Relaxed structures from a DFT study of these cases:
- a 2-atom Ag cluster on bare cubic TaN(100), distorted
- a single Ag adatom on bare cubic TaN(100), distorted
- a 3-atom Ag cluster on bare cubic TaN(100), distorted
- a 4-atom Ag cluster on bare cubic TaN(100), distorted
- a 5-atom Ag cluster on bare cubic TaN(100), distorted
- a 6-atom Ag cluster on bare cubic TaN(100), distorted

They can include metastable forms and reference structures, such as a clean host or a free molecule. Learned potentials proposed many of the starting structures, and made any amorphous part.

A slab (Ag3N48Ta48, net moment 0.2 μB), relaxed in RPBE with the first 32 atoms held:
99
Lattice="12.4087 0 0 0 12.4087 0 0 0 23.4" pbc="T T F"
N 0 0 2
N 3.102 0 2
N 6.204 0 2
N 9.307 0 2
Ta 1.551 1.551 2
Ta 4.653 1.551 2
Ta 7.755 1.551 2
Ta 10.858 1.551 2
N 0 3.102 2
N 3.102 3.102 2
N 6.204 3.102 2
N 9.307 3.102 2
Ta 1.551 4.653 2
Ta 4.653 4.653 2
Ta 7.755 4.653 2
Ta 10.858 4.653 2
N 0 6.204 2
N 3.102 6.204 2
N 6.204 6.204 2
N 9.307 6.204 2
Ta 1.551 7.755 2
Ta 4.653 7.755 2
Ta 7.755 7.755 2
Ta 10.858 7.755 2
N 0 9.306 2
N 3.102 9.306 2
N 6.204 9.306 2
N 9.307 9.306 2
Ta 1.551 10.858 2
Ta 4.653 10.858 2
Ta 7.755 10.858 2
Ta 10.858 10.858 2
N 1.561 10.708 4.137
N 4.66 1.387 4.171
N 10.851 1.382 4.171
N 1.566 1.71 4.172
N 7.771 1.706 4.162
Ta 3.248 3.098 4.179
Ta 9.463 3.101 4.178
N 1.566 4.491 4.169
N 7.773 4.495 4.162
N 4.655 4.812 4.172
N 10.85 4.823 4.174
Ta 2.96 6.204 4.178
Ta 9.15 6.207 4.175
N 4.647 7.596 4.186
N 10.855 7.591 4.171
N 1.555 7.911 4.158
N 7.759 7.924 4.169
Ta 3.25 9.311 4.155
Ta 9.457 9.305 4.185
N 7.762 10.68 4.164
N 4.647 11.012 4.157
N 10.853 11.025 4.167
Ta 2.961 12.404 4.181
Ta 9.154 12.404 4.179
Ta 6.115 3.102 4.28
Ta 12.309 3.102 4.264
Ta 0.118 6.209 4.31
Ta 6.313 6.216 4.292
Ta 6.078 9.306 4.342
Ta 12.319 9.312 4.311
Ta 0.117 12.404 4.318
Ta 6.317 12.389 4.29
Ta 1.467 1.551 6.317
Ta 4.734 1.627 6.315
Ta 7.672 1.586 6.307
Ta 10.936 1.608 6.318
Ta 1.464 4.641 6.313
Ta 4.749 4.581 6.317
Ta 7.678 4.623 6.31
Ta 10.942 4.612 6.319
Ta 7.69 7.721 6.307
Ta 10.94 7.774 6.303
N 3.087 9.348 6.327
Ta 10.924 10.833 6.307
Ta 7.705 10.871 6.306
N 3.111 0.032 6.413
N 3.117 6.143 6.401
Ta 1.524 7.686 6.397
Ta 4.708 7.815 6.407
Ta 4.765 10.791 6.437
Ta 1.46 10.934 6.426
N 9.293 0.013 6.481
N 3.103 3.1 6.517
N 9.319 3.107 6.531
N 9.298 6.193 6.485
N 9.332 9.296 6.518
N 6.197 0.02 6.688
N 12.341 0.033 6.742
N 6.182 6.192 6.732
N 0.028 9.294 6.671
N 12.377 6.191 6.77
N 6.292 9.285 6.753
N 0.012 3.104 6.888
N 6.232 3.1 6.914
Ag 2.997 8.103 8.934
Ag 4.531 10.499 9.268
Ag 1.707 10.696 9.256

A slab (Ag3N48Ta48, net moment 0.5 μB), relaxed in r2SCAN+rVV10 with the first 32 atoms held:
99
Lattice="12.4087 0 0 0 12.4087 0 0 0 23.4" pbc="T T F"
N 0 0 2
N 3.102 0 2
N 6.204 0 2
N 9.307 0 2
Ta 1.551 1.551 2
Ta 4.653 1.551 2
Ta 7.755 1.551 2
Ta 10.858 1.551 2
N 0 3.102 2
N 3.102 3.102 2
N 6.204 3.102 2
N 9.307 3.102 2
Ta 1.551 4.653 2
Ta 4.653 4.653 2
Ta 7.755 4.653 2
Ta 10.858 4.653 2
N 0 6.204 2
N 3.102 6.204 2
N 6.204 6.204 2
N 9.307 6.204 2
Ta 1.551 7.755 2
Ta 4.653 7.755 2
Ta 7.755 7.755 2
Ta 10.858 7.755 2
N 0 9.306 2
N 3.102 9.306 2
N 6.204 9.306 2
N 9.307 9.306 2
Ta 1.551 10.858 2
Ta 4.653 10.858 2
Ta 7.755 10.858 2
Ta 10.858 10.858 2
Ta 2.937 0.005 4.098
Ta 9.105 0.01 4.138
N 4.643 1.401 4.102
N 10.832 1.366 4.142
N 1.557 1.727 4.135
N 7.775 1.754 4.107
Ta 3.251 3.108 4.124
Ta 9.5 3.109 4.136
N 7.772 4.475 4.138
N 4.644 4.838 4.142
N 10.826 4.848 4.108
Ta 2.943 6.204 4.122
Ta 9.099 6.215 4.126
N 10.821 7.582 4.135
N 1.547 7.932 4.128
N 7.774 7.957 4.107
Ta 3.254 9.309 4.119
Ta 9.498 9.325 4.133
N 1.553 10.694 4.131
N 7.768 10.677 4.141
N 4.644 11.025 4.113
N 10.839 11.066 4.11
Ta 6.323 0.009 4.218
Ta 12.279 3.092 4.238
N 1.544 4.488 4.157
Ta 6.334 6.215 4.221
N 4.638 7.586 4.163
Ta 12.275 9.327 4.237
Ta 0.129 0.008 4.291
Ta 6.086 3.107 4.284
Ta 0.1 6.209 4.251
Ta 6.081 9.313 4.285
N 3.139 0.004 6.218
Ta 7.653 1.561 6.205
Ta 10.914 1.585 6.227
Ta 4.75 4.565 6.239
Ta 7.672 4.621 6.227
Ta 1.446 4.727 6.239
Ta 10.944 4.661 6.209
Ta 1.441 7.66 6.225
Ta 7.674 7.748 6.206
Ta 10.947 7.724 6.225
Ta 7.673 10.824 6.221
Ta 10.923 10.799 6.207
Ta 1.443 1.428 6.334
Ta 4.731 1.663 6.335
N 3.085 3.128 6.341
Ta 4.747 7.848 6.259
N 3.073 9.271 6.298
Ta 4.75 10.741 6.323
Ta 1.457 10.983 6.329
N 9.325 3.11 6.415
N 3.093 6.203 6.367
N 9.278 6.198 6.39
N 9.332 9.29 6.413
N 9.255 12.407 6.376
N 6.188 12.395 6.5
N 0.032 3.099 6.61
N 6.175 6.2 6.598
N 0.038 9.301 6.6
N 12.243 12.402 6.629
N 6.262 3.112 6.739
N 6.283 9.28 6.724
N 12.355 6.193 6.77
Ag 1.71 0.083 8.865
Ag 3.743 10.623 8.91
Ag 4.308 0.94 8.96

A slab (Ag3N48Ta48), relaxed in RPBE with the first 32 atoms held:
99
Lattice="12.4087 0 0 0 12.4087 0 0 0 23.4" pbc="T T F"
N 0 0 2
N 3.102 0 2
N 6.204 0 2
N 9.307 0 2
Ta 1.551 1.551 2
Ta 4.653 1.551 2
Ta 7.755 1.551 2
Ta 10.858 1.551 2
N 0 3.102 2
N 3.102 3.102 2
N 6.204 3.102 2
N 9.307 3.102 2
Ta 1.551 4.653 2
Ta 4.653 4.653 2
Ta 7.755 4.653 2
Ta 10.858 4.653 2
N 0 6.204 2
N 3.102 6.204 2
N 6.204 6.204 2
N 9.307 6.204 2
Ta 1.551 7.755 2
Ta 4.653 7.755 2
Ta 7.755 7.755 2
Ta 10.858 7.755 2
N 0 9.306 2
N 3.102 9.306 2
N 6.204 9.306 2
N 9.307 9.306 2
Ta 1.551 10.858 2
Ta 4.653 10.858 2
Ta 7.755 10.858 2
Ta 10.858 10.858 2
N 4.649 1.391 4.154
N 10.854 1.363 4.161
N 1.555 1.692 4.154
N 7.766 1.708 4.167
Ta 3.223 3.101 4.181
Ta 9.474 3.087 4.183
N 1.548 4.496 4.17
N 7.77 4.466 4.17
N 4.642 4.807 4.183
N 10.836 4.806 4.157
Ta 2.966 6.201 4.177
Ta 9.14 6.19 4.185
N 4.652 7.593 4.165
N 10.826 7.584 4.163
N 1.552 7.909 4.18
N 7.765 7.918 4.161
Ta 3.24 9.303 4.17
Ta 9.476 9.303 4.176
N 1.554 10.693 4.185
N 7.771 10.679 4.166
N 4.648 11 4.163
N 10.856 11.025 4.164
Ta 2.963 12.404 4.155
Ta 9.151 12.4 4.184
Ta 6.102 3.099 4.295
Ta 12.299 3.078 4.276
Ta 0.081 6.207 4.271
Ta 6.316 6.192 4.276
Ta 6.097 9.315 4.327
Ta 12.291 9.305 4.266
Ta 6.31 12.384 4.292
Ta 0.125 0.002 4.358
Ta 7.661 1.549 6.306
Ta 10.908 1.548 6.301
Ta 4.725 1.636 6.307
Ta 4.741 4.62 6.319
Ta 1.451 4.744 6.321
Ta 7.68 4.663 6.315
Ta 10.951 4.716 6.305
Ta 1.441 7.662 6.326
Ta 7.679 7.737 6.307
Ta 10.949 7.693 6.314
Ta 4.733 7.796 6.308
Ta 10.925 10.844 6.302
Ta 7.677 10.882 6.308
N 3.136 0.02 6.36
N 3.096 3.124 6.446
N 3.079 9.265 6.399
Ta 4.717 10.773 6.432
Ta 1.496 10.96 6.38
Ta 1.458 1.464 6.476
N 9.325 3.109 6.474
N 3.106 6.203 6.496
N 9.283 6.202 6.53
N 9.33 9.295 6.468
N 9.269 12.407 6.519
N 6.163 0.005 6.708
N 0.01 3.11 6.668
N 0.025 9.302 6.691
N 6.24 3.116 6.84
N 6.185 6.203 6.788
N 6.259 9.292 6.787
N 12.322 12.397 6.785
N 12.386 6.199 6.981
Ag 3.69 10.909 9.125
Ag 1.928 0.77 9.211
Ag 3.035 12.12 11.513

A slab (Ag4N48Ta48), relaxed in PBEsol with the first 32 atoms held:
100
Lattice="12.4087 0 0 0 12.4087 0 0 0 23.4" pbc="T T F"
N 0 0 2
N 3.102 0 2
N 6.204 0 2
N 9.307 0 2
Ta 1.551 1.551 2
Ta 4.653 1.551 2
Ta 7.755 1.551 2
Ta 10.858 1.551 2
N 0 3.102 2
N 3.102 3.102 2
N 6.204 3.102 2
N 9.307 3.102 2
Ta 1.551 4.653 2
Ta 4.653 4.653 2
Ta 7.755 4.653 2
Ta 10.858 4.653 2
N 0 6.204 2
N 3.102 6.204 2
N 6.204 6.204 2
N 9.307 6.204 2
Ta 1.551 7.755 2
Ta 4.653 7.755 2
Ta 7.755 7.755 2
Ta 10.858 7.755 2
N 0 9.306 2
N 3.102 9.306 2
N 6.204 9.306 2
N 9.307 9.306 2
Ta 1.551 10.858 2
Ta 4.653 10.858 2
Ta 7.755 10.858 2
Ta 10.858 10.858 2
N 4.651 1.387 4.09
N 10.851 1.387 4.119
N 1.562 1.723 4.117
N 7.768 1.719 4.099
Ta 9.461 3.102 4.139
N 1.562 4.481 4.117
N 7.768 4.485 4.099
N 4.651 4.817 4.09
N 10.851 4.817 4.119
N 4.65 7.586 4.108
N 10.856 7.588 4.107
N 1.562 7.916 4.118
N 7.766 7.924 4.119
Ta 3.25 9.307 4.138
Ta 9.463 9.306 4.146
N 1.562 10.696 4.118
N 7.766 10.689 4.119
N 4.651 11.027 4.108
N 10.856 11.025 4.107
Ta 0.119 0.007 4.201
Ta 2.97 0.013 4.174
Ta 6.33 0.02 4.217
Ta 9.165 0.004 4.174
Ta 3.262 3.102 4.152
Ta 6.063 3.102 4.153
Ta 12.284 3.102 4.185
Ta 0.119 6.197 4.201
Ta 2.97 6.191 4.174
Ta 6.33 6.184 4.217
Ta 9.165 6.201 4.173
Ta 6.079 9.306 4.181
Ta 12.289 9.306 4.173
Ta 1.489 1.481 6.219
Ta 10.939 1.53 6.217
Ta 1.489 4.722 6.218
Ta 10.939 4.673 6.217
Ta 1.496 7.704 6.212
Ta 7.721 7.729 6.207
Ta 10.907 7.745 6.199
Ta 4.687 7.784 6.194
Ta 4.686 10.83 6.194
Ta 1.496 10.909 6.212
Ta 7.721 10.883 6.207
Ta 10.907 10.868 6.199
Ta 7.702 1.446 6.289
Ta 4.714 1.532 6.285
N 3.057 3.102 6.331
N 6.255 3.102 6.298
N 9.369 3.102 6.327
Ta 4.714 4.672 6.285
Ta 7.702 4.758 6.289
N 3.092 9.306 6.417
N 9.324 9.306 6.423
N 0.024 3.102 6.534
N 3.096 6.223 6.461
N 9.323 6.224 6.46
N 6.171 6.269 6.538
N 0.012 9.306 6.535
N 6.171 12.343 6.538
N 3.096 12.389 6.461
N 9.323 12.389 6.46
N 6.222 9.306 6.55
N 12.391 6.226 6.653
N 12.391 12.387 6.654
Ag 8.58 3.103 8.609
Ag 3.957 3.102 8.663
Ag 6.276 1.701 8.869
Ag 6.275 4.503 8.869

A slab (Ag4N48Ta48), relaxed in PBEsol with the first 32 atoms held:
100
Lattice="12.4087 0 0 0 12.4087 0 0 0 23.4" pbc="T T F"
N 0 0 2
N 3.102 0 2
N 6.204 0 2
N 9.307 0 2
Ta 1.551 1.551 2
Ta 4.653 1.551 2
Ta 7.755 1.551 2
Ta 10.858 1.551 2
N 0 3.102 2
N 3.102 3.102 2
N 6.204 3.102 2
N 9.307 3.102 2
Ta 1.551 4.653 2
Ta 4.653 4.653 2
Ta 7.755 4.653 2
Ta 10.858 4.653 2
N 0 6.204 2
N 3.102 6.204 2
N 6.204 6.204 2
N 9.307 6.204 2
Ta 1.551 7.755 2
Ta 4.653 7.755 2
Ta 7.755 7.755 2
Ta 10.858 7.755 2
N 0 9.306 2
N 3.102 9.306 2
N 6.204 9.306 2
N 9.307 9.306 2
Ta 1.551 10.858 2
Ta 4.653 10.858 2
Ta 7.755 10.858 2
Ta 10.858 10.858 2
Ta 2.947 0.006 4.13
Ta 9.149 0.005 4.138
N 4.647 1.381 4.118
N 10.854 1.379 4.117
N 1.564 1.715 4.106
N 7.761 1.726 4.115
Ta 3.269 3.101 4.108
Ta 9.468 3.102 4.137
N 1.565 4.488 4.106
N 7.762 4.479 4.115
N 4.646 4.823 4.118
N 10.853 4.825 4.117
Ta 2.946 6.198 4.129
Ta 9.149 6.2 4.138
N 4.644 7.588 4.129
N 10.849 7.581 4.118
N 1.563 7.928 4.128
N 7.776 7.925 4.116
Ta 3.252 9.307 4.132
Ta 9.475 9.306 4.132
N 1.563 10.685 4.129
N 7.776 10.688 4.116
N 4.645 11.025 4.128
N 10.848 11.032 4.117
Ta 0.124 0 4.229
Ta 6.317 0.009 4.214
Ta 6.076 3.103 4.241
Ta 12.31 3.103 4.21
Ta 0.124 6.202 4.228
Ta 6.317 6.195 4.214
Ta 6.095 9.307 4.211
Ta 12.293 9.307 4.202
Ta 7.714 1.522 6.201
Ta 10.907 1.536 6.201
N 3.077 3.102 6.222
Ta 7.715 4.681 6.202
Ta 10.907 4.668 6.201
Ta 1.46 7.706 6.224
Ta 4.757 7.83 6.223
Ta 7.696 7.762 6.204
Ta 10.921 7.763 6.205
Ta 4.756 10.781 6.222
Ta 1.46 10.907 6.227
Ta 7.696 10.85 6.205
Ta 10.921 10.85 6.206
Ta 1.45 1.49 6.286
Ta 4.756 1.645 6.303
Ta 4.756 4.558 6.302
Ta 1.451 4.713 6.286
N 3.118 6.255 6.307
N 3.119 12.358 6.306
N 9.338 3.102 6.41
N 9.289 6.216 6.429
N 3.108 9.306 6.371
N 9.328 9.307 6.415
N 9.289 12.395 6.428
N 12.378 3.102 6.509
N 6.333 3.102 6.57
N 6.194 6.209 6.559
N 12.347 6.222 6.622
N 0.009 9.306 6.594
N 6.194 12.403 6.559
N 12.346 12.391 6.623
N 6.266 9.306 6.669
Ag 3.006 0.781 8.63
Ag 3.016 5.414 8.63
Ag 1.627 3.101 8.818
Ag 4.416 3.095 8.858

A slab (Ag4N48Ta48), relaxed in PBEsol with the first 32 atoms held:
100
Lattice="12.4087 0 0 0 12.4087 0 0 0 23.4" pbc="T T F"
N 0 0 2
N 3.102 0 2
N 6.204 0 2
N 9.307 0 2
Ta 1.551 1.551 2
Ta 4.653 1.551 2
Ta 7.755 1.551 2
Ta 10.858 1.551 2
N 0 3.102 2
N 3.102 3.102 2
N 6.204 3.102 2
N 9.307 3.102 2
Ta 1.551 4.653 2
Ta 4.653 4.653 2
Ta 7.755 4.653 2
Ta 10.858 4.653 2
N 0 6.204 2
N 3.102 6.204 2
N 6.204 6.204 2
N 9.307 6.204 2
Ta 1.551 7.755 2
Ta 4.653 7.755 2
Ta 7.755 7.755 2
Ta 10.858 7.755 2
N 0 9.306 2
N 3.102 9.306 2
N 6.204 9.306 2
N 9.307 9.306 2
Ta 1.551 10.858 2
Ta 4.653 10.858 2
Ta 7.755 10.858 2
Ta 10.858 10.858 2
Ta 2.936 0.009 4.134
Ta 9.152 0.006 4.13
N 4.641 1.382 4.119
N 10.852 1.384 4.124
N 1.554 1.729 4.113
N 7.768 1.716 4.119
Ta 3.263 3.102 4.139
Ta 9.474 3.102 4.102
N 1.554 4.475 4.113
N 7.768 4.488 4.119
N 4.641 4.822 4.119
N 10.852 4.82 4.124
Ta 2.936 6.195 4.134
Ta 9.152 6.199 4.13
N 4.638 7.576 4.115
N 10.85 7.588 4.116
N 1.569 7.924 4.116
N 7.761 7.924 4.12
Ta 3.266 9.306 4.136
Ta 9.451 9.306 4.127
N 1.569 10.689 4.116
N 7.761 10.689 4.12
N 4.638 11.037 4.115
N 10.85 11.025 4.116
Ta 0.114 0.015 4.215
Ta 6.319 0.011 4.228
Ta 6.109 3.102 4.209
Ta 0.115 6.189 4.215
Ta 6.319 6.194 4.228
Ta 6.081 9.306 4.199
Ta 12.299 9.306 4.209
Ta 12.274 3.102 4.262
Ta 1.48 1.538 6.205
Ta 4.724 1.575 6.218
N 9.273 3.102 6.225
Ta 4.725 4.63 6.218
Ta 1.48 4.666 6.205
Ta 7.663 7.727 6.204
Ta 1.476 7.767 6.204
Ta 4.72 7.774 6.202
Ta 10.945 7.825 6.205
Ta 1.476 10.846 6.204
Ta 4.72 10.839 6.202
Ta 10.945 10.787 6.205
Ta 7.663 10.886 6.204
Ta 7.708 1.453 6.279
Ta 10.914 1.622 6.312
Ta 10.914 4.582 6.311
Ta 7.708 4.751 6.28
N 9.31 6.273 6.314
N 9.31 12.34 6.314
N 3.078 0 6.391
N 3.125 3.102 6.404
N 3.078 6.204 6.391
N 3.118 9.306 6.411
N 9.304 9.306 6.383
N 0.052 3.102 6.629
N 6.223 3.102 6.6
N 6.151 6.222 6.62
N 12.383 6.211 6.56
N 6.213 9.306 6.614
N 6.151 12.391 6.62
N 12.383 12.402 6.56
N 0.041 9.306 6.671
Ag 7.012 3.102 8.709
Ag 9.451 1.718 8.759
Ag 9.452 4.486 8.759
Ag 8.441 3.102 10.902

A slab (Ag4N48Ta48), relaxed in PBEsol with the first 32 atoms held:
100
Lattice="12.4087 0 0 0 12.4087 0 0 0 23.4" pbc="T T F"
N 0 0 2
N 3.102 0 2
N 6.204 0 2
N 9.307 0 2
Ta 1.551 1.551 2
Ta 4.653 1.551 2
Ta 7.755 1.551 2
Ta 10.858 1.551 2
N 0 3.102 2
N 3.102 3.102 2
N 6.204 3.102 2
N 9.307 3.102 2
Ta 1.551 4.653 2
Ta 4.653 4.653 2
Ta 7.755 4.653 2
Ta 10.858 4.653 2
N 0 6.204 2
N 3.102 6.204 2
N 6.204 6.204 2
N 9.307 6.204 2
Ta 1.551 7.755 2
Ta 4.653 7.755 2
Ta 7.755 7.755 2
Ta 10.858 7.755 2
N 0 9.306 2
N 3.102 9.306 2
N 6.204 9.306 2
N 9.307 9.306 2
Ta 1.551 10.858 2
Ta 4.653 10.858 2
Ta 7.755 10.858 2
Ta 10.858 10.858 2
Ta 2.945 0.004 4.137
Ta 9.158 0.011 4.143
N 4.647 1.375 4.114
N 10.857 1.388 4.098
N 1.564 1.732 4.111
N 7.765 1.709 4.092
Ta 3.265 3.104 4.136
Ta 9.466 3.097 4.114
N 1.561 4.48 4.113
N 7.764 4.494 4.111
N 4.652 4.828 4.116
N 10.851 4.819 4.131
Ta 2.945 6.201 4.135
Ta 9.155 6.201 4.133
N 4.643 7.583 4.114
N 10.857 7.587 4.116
N 1.569 7.925 4.116
N 7.774 7.934 4.121
Ta 3.266 9.307 4.133
Ta 9.466 9.311 4.133
N 1.566 10.689 4.118
N 7.773 10.686 4.12
N 4.644 11.031 4.116
N 10.861 11.031 4.116
Ta 0.117 0.021 4.222
Ta 6.334 0.005 4.232
Ta 6.111 3.099 4.222
Ta 12.274 3.104 4.238
Ta 0.113 6.191 4.223
Ta 6.335 6.205 4.227
Ta 6.088 9.306 4.2
Ta 12.299 9.307 4.206
Ta 1.497 1.516 6.206
Ta 4.723 1.569 6.2
Ta 4.719 4.646 6.198
Ta 1.499 4.705 6.203
Ta 1.482 7.747 6.202
Ta 7.675 7.72 6.21
Ta 4.723 7.777 6.202
Ta 10.943 7.81 6.204
Ta 4.725 10.843 6.203
Ta 10.94 10.804 6.202
Ta 1.484 10.864 6.203
Ta 7.682 10.903 6.211
Ta 7.688 1.487 6.323
Ta 10.939 1.614 6.321
N 9.282 3.084 6.252
Ta 10.909 4.56 6.319
Ta 7.697 4.73 6.303
N 9.322 6.262 6.321
N 9.323 12.381 6.348
N 3.131 3.107 6.399
N 3.092 6.216 6.418
N 3.12 9.308 6.406
N 9.315 9.31 6.387
N 3.092 12.402 6.412
N 0.103 3.112 6.54
N 6.223 3.116 6.518
N 6.16 6.218 6.614
N 12.378 6.203 6.585
N 0.045 9.308 6.639
N 6.226 9.312 6.607
N 6.155 12.396 6.601
N 12.392 12.399 6.577
Ag 8.952 4.612 8.798
Ag 10.859 2.64 8.911
Ag 8.213 1.894 8.992
Ag 9.336 3.228 11.083

A slab (Ag4N48Ta48, net moment 0.2 μB), relaxed in r2SCAN+rVV10 with the first 32 atoms held:
100
Lattice="12.4087 0 0 0 12.4087 0 0 0 23.4" pbc="T T F"
N 0 0 2
N 3.102 0 2
N 6.204 0 2
N 9.307 0 2
Ta 1.551 1.551 2
Ta 4.653 1.551 2
Ta 7.755 1.551 2
Ta 10.858 1.551 2
N 0 3.102 2
N 3.102 3.102 2
N 6.204 3.102 2
N 9.307 3.102 2
Ta 1.551 4.653 2
Ta 4.653 4.653 2
Ta 7.755 4.653 2
Ta 10.858 4.653 2
N 0 6.204 2
N 3.102 6.204 2
N 6.204 6.204 2
N 9.307 6.204 2
Ta 1.551 7.755 2
Ta 4.653 7.755 2
Ta 7.755 7.755 2
Ta 10.858 7.755 2
N 0 9.306 2
N 3.102 9.306 2
N 6.204 9.306 2
N 9.307 9.306 2
Ta 1.551 10.858 2
Ta 4.653 10.858 2
Ta 7.755 10.858 2
Ta 10.858 10.858 2
Ta 2.946 0.01 4.119
Ta 9.117 0.018 4.137
N 4.654 1.387 4.123
N 10.84 1.373 4.146
N 1.563 1.727 4.121
N 7.772 1.758 4.109
Ta 3.27 3.106 4.1
Ta 9.506 3.114 4.137
N 1.563 4.497 4.108
N 7.773 4.468 4.14
N 4.646 4.832 4.14
N 10.842 4.855 4.11
Ta 2.947 6.211 4.119
Ta 9.115 6.206 4.138
N 10.838 7.574 4.14
N 1.568 7.944 4.145
N 7.797 7.948 4.106
Ta 3.264 9.315 4.119
Ta 9.516 9.316 4.13
N 7.8 10.682 4.134
N 4.651 11.04 4.139
N 10.84 11.059 4.112
Ta 6.336 0.014 4.229
Ta 12.293 3.109 4.223
Ta 6.331 6.199 4.231
N 4.651 7.594 4.153
Ta 6.108 9.315 4.243
Ta 12.285 9.314 4.225
N 1.565 10.692 4.163
Ta 0.123 0.011 4.278
Ta 6.075 3.112 4.293
Ta 0.121 6.215 4.268
Ta 7.695 1.508 6.204
Ta 10.938 1.52 6.226
N 3.069 3.11 6.216
Ta 7.702 4.679 6.222
Ta 10.941 4.675 6.203
Ta 1.441 7.67 6.248
Ta 10.936 7.738 6.228
Ta 7.67 7.785 6.209
Ta 4.785 10.751 6.244
Ta 7.674 10.809 6.226
Ta 10.942 10.852 6.211
Ta 1.439 1.455 6.31
Ta 4.764 1.677 6.328
Ta 4.774 4.525 6.338
Ta 1.442 4.75 6.304
N 3.122 6.255 6.3
Ta 4.775 7.855 6.25
Ta 1.453 10.943 6.258
N 3.128 12.37 6.293
N 9.355 3.102 6.388
N 9.284 6.218 6.414
N 3.113 9.31 6.356
N 9.336 9.306 6.406
N 9.284 12.395 6.408
N 12.405 3.102 6.528
N 6.18 6.207 6.582
N 0.032 9.305 6.612
N 6.18 12.401 6.576
N 6.37 3.097 6.652
N 12.33 6.221 6.734
N 12.328 12.384 6.726
N 6.269 9.301 6.815
Ag 2.975 0.773 8.689
Ag 3.008 5.42 8.683
Ag 1.598 3.106 8.862
Ag 4.408 3.088 8.911

A slab (Ag4N48Ta48), relaxed in RPBE with the first 32 atoms held:
100
Lattice="12.4087 0 0 0 12.4087 0 0 0 23.4" pbc="T T F"
N 0 0 2
N 3.102 0 2
N 6.204 0 2
N 9.307 0 2
Ta 1.551 1.551 2
Ta 4.653 1.551 2
Ta 7.755 1.551 2
Ta 10.858 1.551 2
N 0 3.102 2
N 3.102 3.102 2
N 6.204 3.102 2
N 9.307 3.102 2
Ta 1.551 4.653 2
Ta 4.653 4.653 2
Ta 7.755 4.653 2
Ta 10.858 4.653 2
N 0 6.204 2
N 3.102 6.204 2
N 6.204 6.204 2
N 9.307 6.204 2
Ta 1.551 7.755 2
Ta 4.653 7.755 2
Ta 7.755 7.755 2
Ta 10.858 7.755 2
N 0 9.306 2
N 3.102 9.306 2
N 6.204 9.306 2
N 9.307 9.306 2
Ta 1.551 10.858 2
Ta 4.653 10.858 2
Ta 7.755 10.858 2
Ta 10.858 10.858 2
N 1.556 1.705 4.149
Ta 2.97 0.008 4.167
Ta 9.148 0.011 4.19
N 4.655 1.402 4.151
N 10.859 1.383 4.163
N 7.754 1.731 4.161
Ta 3.241 3.106 4.159
Ta 9.461 3.106 4.191
N 1.553 4.502 4.166
N 7.75 4.481 4.161
N 4.655 4.813 4.176
N 10.853 4.823 4.169
Ta 2.965 6.198 4.175
Ta 9.148 6.198 4.192
N 4.647 7.602 4.183
N 10.853 7.583 4.169
N 1.553 7.913 4.179
N 7.788 7.919 4.16
Ta 3.23 9.31 4.177
Ta 9.48 9.308 4.181
N 1.561 10.706 4.195
N 7.787 10.697 4.16
N 4.653 11.013 4.172
N 10.853 11.038 4.169
Ta 0.127 0 4.34
Ta 6.32 0.01 4.267
Ta 6.072 3.1 4.348
Ta 12.303 3.105 4.267
Ta 0.112 6.198 4.324
Ta 6.317 6.201 4.273
Ta 6.12 9.304 4.27
Ta 12.295 9.318 4.27
Ta 7.711 1.543 6.298
Ta 10.891 1.546 6.295
N 3.063 3.094 6.328
Ta 7.722 4.674 6.299
Ta 10.911 4.696 6.307
Ta 1.464 7.696 6.318
Ta 10.924 7.738 6.31
Ta 4.776 7.843 6.331
Ta 7.683 7.811 6.315
Ta 4.768 10.757 6.321
Ta 7.673 10.803 6.309
Ta 10.904 10.844 6.306
Ta 1.463 1.441 6.414
Ta 4.748 1.641 6.418
Ta 4.735 4.555 6.407
Ta 1.462 4.738 6.416
N 3.125 6.248 6.398
Ta 1.465 10.942 6.388
N 3.159 12.39 6.359
N 9.339 3.109 6.535
N 9.284 6.225 6.548
N 3.105 9.305 6.465
N 9.33 9.302 6.537
N 9.274 12.393 6.527
N 12.384 3.104 6.615
N 6.321 3.113 6.745
N 6.197 6.209 6.686
N 0.017 9.311 6.72
N 6.196 12.401 6.667
N 12.352 6.228 6.846
N 12.294 12.389 6.755
N 6.244 9.303 6.973
Ag 2.216 0.39 9.046
Ag 3.219 5.118 8.989
Ag 4.216 2.455 9.149
Ag 1.386 3.062 9.13
